Relaxed crystal structures

FeAl2Sb3 (P3m1), relaxed in r2SCAN:
{"group": "P3m1", "cell": {"a": 4.328, "c": 10.672}, "sites": [["Fe", "1a", 0, 0, 0], ["Sb", "1a", 0, 0, 0.2464], ["Al", "1b", "1/3", "2/3", 0.3329], ["Sb", "1b", "1/3", "2/3", 0.5841], ["Al", "1c", "2/3", "1/3", 0.6692], ["Sb", "1c", "2/3", "1/3", 0.9206]]}

LiFeAl3As4 (R3m), relaxed in r2SCAN:
{"group": "R3m", "cell": {"a": 4.053, "c": 39.642}, "sites": [["Fe", "3a", 0, 0, 0], ["As", "3a", 0, 0, 0.0616], ["Al", "3a", 0, 0, 0.7479], ["As", "3a", 0, 0, 0.8109], ["Al", "3a", 0, 0, 0.4968], ["As", "3a", 0, 0, 0.5597], ["Li", "3a", 0, 0, 0.6261], ["Al", "3a", 0, 0, 0.2478], ["As", "3a", 0, 0, 0.3113]]}

FeRu3Al2 (P-3m1), relaxed in r2SCAN:
{"group": "P-3m1", "cell": {"a": 4.201, "c": 5.149}, "sites": [["Fe", "1a", 0, 0, 0], ["Ru", "1b", 0, 0, 0.5], ["Al", "2d", "1/3", "2/3", 0.3391], ["Ru", "2d", "1/3", "2/3", 0.842]]}

FeIr3Al2 (P-3m1), relaxed in r2SCAN:
{"group": "P-3m1", "cell": {"a": 4.245, "c": 5.182}, "sites": [["Fe", "1a", 0, 0, 0], ["Ir", "1b", 0, 0, 0.5], ["Al", "2d", "1/3", "2/3", 0.3311], ["Ir", "2d", "1/3", "2/3", 0.8323]]}

FeNi2Al3As2 (Pc), relaxed in r2SCAN:
{"group": "Pc", "cell": {"a": 10.102, "b": 3.841, "c": 7.188, "beta": 94.45}, "sites": [["Fe", "2a", 0, 0.236, 0], ["Ni", "2a", 0.4242, 0.2497, 0.7037], ["Ni", "2a", 0.5548, 0.2485, 0.3782], ["Al", "2a", 0.3098, 0.2501, 0.3484], ["Al", "2a", 0.4593, 0.2503, 0.0355], ["Al", "2a", 0.6598, 0.2544, 0.6847], ["As", "2a", 0.0647, 0.2696, 0.3319], ["As", "2a", 0.76, 0.2446, 0.0007]]}

Ni2GaAl3As2 (P3m1), no spin, relaxed in r2SCAN:
{"group": "P3m1", "cell": {"a": 3.968, "c": 10.522}, "sites": [["Ni", "1a", 0, 0, 0], ["Ni", "1b", "1/3", "2/3", 0.1127], ["Ga", "1c", "2/3", "1/3", 0.5406], ["Al", "1a", 0, 0, 0.2289], ["Al", "1b", "1/3", "2/3", 0.8788], ["Al", "1c", "2/3", "1/3", 0.0781], ["As", "1a", 0, 0, 0.4618], ["As", "1c", "2/3", "1/3", 0.7761]]}

FeCo5Al6As2 (Cm), relaxed in r2SCAN:
{"group": "Cm", "cell": {"a": 6.931, "b": 3.999, "c": 14.427, "beta": 100.22}, "sites": [["Fe", "2a", 0, 0, 0], ["Co", "2a", 0.1376, 0, 0.3467], ["Co", "2a", 0.2685, 0, 0.6983], ["Co", "2a", 0.4312, 0, 0.2345], ["Co", "2a", 0.5568, 0, 0.5812], ["Co", "2a", 0.8457, 0, 0.4613], ["Al", "2a", 0.0757, 0, 0.176], ["Al", "2a", 0.2006, 0, 0.5196], ["Al", "2a", 0.4923, 0, 0.4053], ["Al", "2a", 0.6216, 0, 0.7501], ["Al", "2a", 0.7831, 0, 0.2875], ["Al", "2a", 0.908, 0, 0.6285], ["As", "2a", 0.3585, 0, 0.0665], ["As", "2a", 0.9848, 0, 0.8275]]}

Ni2GaAl3As2 (R3m), no spin, relaxed in r2SCAN:
{"group": "R3m", "cell": {"a": 3.996, "c": 29.831}, "sites": [["Ga", "3a", 0, 0, 0], ["As", "3a", 0, 0, 0.0838], ["Al", "3a", 0, 0, 0.4551], ["Ni", "3a", 0, 0, 0.8293], ["Al", "3a", 0, 0, 0.1825], ["Ni", "3a", 0, 0, 0.5419], ["Al", "3a", 0, 0, 0.9056], ["As", "3a", 0, 0, 0.6235]]}

FeNi2Al3 (P-3m1), relaxed in r2SCAN:
{"group": "P-3m1", "cell": {"a": 4.064, "c": 4.971}, "sites": [["Fe", "1a", 0, 0, 0], ["Al", "1b", 0, 0, 0.5], ["Ni", "2d", "1/3", "2/3", 0.3363], ["Al", "2d", "1/3", "2/3", 0.8356]]}

FePd2Al3 (P-3m1), relaxed in r2SCAN:
{"group": "P-3m1", "cell": {"a": 4.255, "c": 5.213}, "sites": [["Fe", "1a", 0, 0, 0], ["Al", "1b", 0, 0, 0.5], ["Pd", "2d", "1/3", "2/3", 0.337], ["Al", "2d", "1/3", "2/3", 0.8451]]}

LiFeAu2Al2 (P-3m1), relaxed in r2SCAN:
{"group": "P-3m1", "cell": {"a": 4.36, "c": 5.48}, "sites": [["Fe", "1a", 0, 0, 0], ["Li", "1b", 0, 0, 0.5], ["Au", "2d", "1/3", "2/3", 0.2771], ["Al", "2d", "1/3", "2/3", 0.7926]]}

FeRh2Al3 (P-3m1), relaxed in r2SCAN:
{"group": "P-3m1", "cell": {"a": 4.155, "c": 5.108}, "sites": [["Fe", "1a", 0, 0, 0], ["Al", "1b", 0, 0, 0.5], ["Rh", "2d", "1/3", "2/3", 0.333], ["Al", "2d", "1/3", "2/3", 0.8414]]}

FePd3GaAl3 (R3m), relaxed in r2SCAN:
{"group": "R3m", "cell": {"a": 4.275, "c": 20.99}, "sites": [["Fe", "3a", 0, 0, 0], ["Al", "3a", 0, 0, 0.122], ["Pd", "3a", 0, 0, 0.2473], ["Ga", "3a", 0, 0, 0.3708], ["Pd", "3a", 0, 0, 0.4994], ["Al", "3a", 0, 0, 0.6255], ["Pd", "3a", 0, 0, 0.7503], ["Al", "3a", 0, 0, 0.8777]]}

FePd2Al3 (P4/mmm), relaxed in r2SCAN:
{"group": "P4/mmm", "cell": {"a": 3.001, "c": 8.983}, "sites": [["Fe", "1a", 0, 0, 0], ["Al", "2h", 0.5, 0.5, 0.1503], ["Pd", "2g", 0, 0, 0.3319], ["Al", "1d", 0.5, 0.5, 0.5]]}
